Relaxed surfaces of TaNb2B3O12 (I41/amd)

Miller indices refer to the conventional cell with roughly a = 6.2 Å, c = 16.3 Å. A slab's termination, or an adsorbate's site, needn't be the most stable one. Unless it was free, the lattice is the bulk crystal's, which may come from another functional.

A (103) slab (18 B, 12 Nb, 72 O and 6 Ta atoms), relaxed in r2SCAN:
108
Lattice="6.2323 0 0 -3.1162 12.4456 0 0 0 26.2186" pbc="T T F"
O 3.116 3.3 7.472
O 0 7.44 7.479
O 3.116 11.589 7.471
B 0 0.455 7.813
B 3.116 4.607 7.816
B 0 8.748 7.818
O 0 3.836 7.93
O 3.116 7.992 7.932
O 0 12.143 7.932
O 1.107 1.277 8.092
O 5.126 1.277 8.092
O 2.003 5.43 8.097
O 4.229 5.43 8.097
O -1.104 9.578 8.106
O 1.104 9.578 8.106
Nb 3.116 1.561 8.516
Ta 0 5.72 8.532
Nb 3.116 9.867 8.518
Nb 0 2.636 9.429
Nb 3.116 6.787 9.445
Ta 0 10.923 9.451
O 1.997 2.776 9.822
O 4.236 2.776 9.822
O -1.118 6.93 9.824
O 1.118 6.93 9.824
O -1.994 11.077 9.823
O 1.994 11.077 9.823
O 3.116 0.431 10.168
O 0 4.594 10.169
O 3.116 8.739 10.168
O 0 0.745 10.494
B 3.116 3.431 10.543
O 3.116 4.894 10.49
O 0 9.047 10.493
B 3.116 11.733 10.544
B 0 7.587 10.553
B 3.116 0.194 11.619
O 0 2.876 11.554
B 0 4.337 11.615
O 3.116 7.027 11.553
B 3.116 8.489 11.616
O 0 11.172 11.556
O 3.116 3.238 11.99
O 0 7.386 11.994
O 3.116 11.537 11.991
O 2.005 0.816 12.322
O 4.228 0.816 12.322
O -1.108 4.966 12.324
O 1.108 4.966 12.324
O -2.006 9.114 12.319
O 2.006 9.114 12.319
Ta 0 1.113 12.56
Nb 3.116 5.256 12.562
Nb 0 9.408 12.57
Nb 3.116 10.317 13.649
Nb 3.116 2.023 13.657
Ta 0 6.166 13.659
O 1.108 2.313 13.895
O 5.124 2.313 13.895
O 2.005 6.463 13.897
O 4.228 6.463 13.897
O -1.11 10.61 13.899
O 1.11 10.61 13.899
O 3.116 4.041 14.229
O 0 8.187 14.228
O 3.116 12.338 14.225
B 0 2.942 14.603
B 3.116 7.085 14.6
B 0 11.235 14.603
O 3.116 0.252 14.666
O 0 4.403 14.665
O 3.116 8.552 14.663
O 3.116 2.385 15.728
B 3.116 3.847 15.676
O 0 6.534 15.724
B 0 7.991 15.675
O 3.116 10.678 15.726
B 3.116 12.137 15.666
O 0 2.685 16.05
O 3.116 6.848 16.05
O 0 10.985 16.051
O 1.118 0.348 16.394
O 5.114 0.348 16.394
O 1.997 4.503 16.397
O 4.236 4.503 16.397
O -1.122 8.647 16.396
O 1.122 8.647 16.396
Nb 3.116 0.491 16.774
Nb 0 4.643 16.789
Ta 3.116 8.801 16.767
Ta 0 1.559 17.687
Nb 3.116 5.718 17.703
Nb 0 9.857 17.7
O 2.003 1.849 18.122
O 4.229 1.849 18.122
O -1.107 6.002 18.127
O 1.107 6.002 18.127
O -2.012 10.147 18.112
O 2.012 10.147 18.112
O 0 3.443 18.289
O 3.116 7.581 18.286
O 0 11.733 18.287
B 3.116 2.672 18.402
B 0 6.824 18.406
B 3.116 10.976 18.401
O 3.116 3.979 18.747
O 0 8.136 18.748
O 3.116 12.284 18.74

A (116) slab (30 B, 20 Nb, 120 O and 10 Ta atoms), relaxed in r2SCAN:
180
Lattice="8.8139 0 0 0 15.5656 0 0 0 26.3999" pbc="T T F"
O 1.362 1.789 7.492
O 0.834 4.381 7.477
O 1.362 6.974 7.484
O 0.842 9.572 7.492
O 1.369 12.164 7.477
O 0.841 14.757 7.484
O 7.434 1.945 8.098
O 3.581 4.555 8.084
O 7.431 7.143 8.086
O 3.583 9.727 8.098
O 7.436 12.338 8.084
O 3.587 14.926 8.086
Ta 0.135 0.722 8.528
Nb 2.054 3.32 8.491
Nb 0.147 5.92 8.489
Ta 2.068 8.505 8.528
Nb 0.15 11.102 8.491
Nb 2.057 13.703 8.489
B 4.08 0.404 8.783
B 6.938 2.995 8.785
B 4.073 5.597 8.782
B 6.937 8.187 8.783
B 4.079 10.778 8.785
B 6.944 13.38 8.782
O 3.606 1.707 8.88
O 7.412 4.298 8.884
O 3.593 6.904 8.879
O 7.412 9.49 8.88
O 3.605 12.08 8.884
O 7.424 14.687 8.879
O 5.116 0.33 9.745
O 0.801 2.24 9.737
O 1.394 4.838 9.729
O 5.112 5.522 9.742
O 0.807 7.438 9.735
O 5.902 8.112 9.745
O 1.403 10.023 9.737
O 0.81 12.621 9.729
O 5.905 13.305 9.742
O 1.397 15.221 9.735
O 5.904 2.926 9.75
O 5.113 10.709 9.75
O 8.009 0.87 10.47
O 3.006 3.464 10.459
O 8.005 6.059 10.461
O 3.008 8.653 10.47
O 8.011 11.247 10.459
O 3.012 13.842 10.461
Nb 4.386 2.053 10.842
Ta 6.626 4.647 10.843
Nb 6.631 9.836 10.842
Ta 4.392 12.429 10.843
B 8.802 2.03 10.916
B 2.212 4.618 10.902
Nb 4.395 7.242 10.853
B 8.799 7.208 10.906
B 2.216 9.813 10.916
B 8.806 12.4 10.902
B 2.219 14.991 10.906
Nb 6.622 15.025 10.853
O 3.003 0.618 11.294
O 8.012 3.215 11.294
O 3.002 5.807 11.288
O 8.014 8.401 11.294
O 3.006 10.997 11.294
O 8.016 13.59 11.288
O 5.207 3.639 11.949
O 5.811 11.422 11.949
O 5.809 1.041 11.953
O 5.811 6.228 11.95
O 5.209 8.824 11.953
O 5.206 14.01 11.95
O 0.755 1.851 12.137
O 1.449 4.445 12.131
O 0.751 7.04 12.133
O 1.448 9.634 12.137
O 0.755 12.228 12.131
O 1.452 14.823 12.133
O 3.637 2.314 12.793
O 7.376 4.908 12.789
O 3.642 7.502 12.793
O 7.38 10.097 12.793
O 3.641 12.691 12.789
O 7.375 15.285 12.793
Ta 2.216 0.89 13.2
B 6.587 0.89 13.2
B 4.426 3.484 13.196
Nb 8.802 3.488 13.205
Nb 2.215 6.075 13.195
B 6.591 6.079 13.204
B 4.43 8.673 13.2
Ta 8.801 8.673 13.2
Nb 2.215 11.27 13.205
B 6.591 11.267 13.196
B 4.426 13.862 13.204
Nb 8.802 13.858 13.195
O 7.375 2.061 13.607
O 3.641 4.655 13.611
O 7.38 7.249 13.607
O 3.642 9.844 13.607
O 7.376 12.438 13.611
O 3.637 15.032 13.607
O 1.452 2.523 14.266
O 0.755 5.118 14.269
O 1.448 7.712 14.263
O 0.751 10.306 14.266
O 1.449 12.901 14.269
O 0.755 15.495 14.263
O 5.809 0.739 14.447
O 5.206 3.335 14.45
O 5.209 8.522 14.447
O 5.811 11.118 14.45
O 5.811 5.924 14.451
O 5.207 13.707 14.451
O 3.003 1.162 15.106
O 8.016 3.756 15.112
O 3.006 6.348 15.106
O 8.014 8.945 15.106
O 3.002 11.539 15.112
O 8.012 14.131 15.106
Nb 6.622 2.321 15.547
B 2.219 2.355 15.494
B 8.806 4.945 15.498
B 2.216 7.533 15.483
Nb 4.395 10.103 15.547
B 8.799 10.138 15.494
B 2.212 12.728 15.498
B 8.802 15.316 15.483
Ta 4.392 4.916 15.557
Nb 6.631 7.509 15.558
Ta 6.626 12.699 15.557
Nb 4.386 15.292 15.558
O 8.009 0.91 15.93
O 3.012 3.504 15.939
O 8.011 6.099 15.941
O 3.008 8.693 15.93
O 8.005 11.287 15.939
O 3.006 13.881 15.941
O 5.113 6.637 16.65
O 5.904 14.42 16.65
O 5.116 1.451 16.655
O 1.397 2.125 16.665
O 5.905 4.041 16.658
O 0.81 4.725 16.671
O 1.403 7.323 16.662
O 5.902 9.233 16.655
O 0.807 9.908 16.665
O 5.112 11.824 16.658
O 1.394 12.507 16.671
O 0.801 15.106 16.662
O 3.606 0.073 17.519
O 7.424 2.659 17.521
O 3.605 5.265 17.516
O 7.412 7.856 17.519
O 3.593 10.442 17.521
O 7.412 13.048 17.516
B 4.08 1.376 17.617
B 6.944 3.966 17.618
B 4.079 6.568 17.615
B 6.937 9.159 17.617
B 4.073 11.749 17.618
B 6.938 14.351 17.615
Ta 0.135 1.058 17.871
Nb 2.057 3.643 17.91
Nb 0.15 6.243 17.909
Ta 2.068 8.841 17.871
Nb 0.147 11.426 17.91
Nb 2.054 14.026 17.909
O 3.587 2.42 18.314
O 7.436 5.008 18.316
O 3.583 7.618 18.302
O 7.431 10.202 18.314
O 3.581 12.79 18.316
O 7.434 15.401 18.302
O 0.841 2.589 18.916
O 1.369 5.182 18.923
O 0.842 7.774 18.908
O 1.362 10.372 18.916
O 0.834 12.965 18.923
O 1.362 15.556 18.908
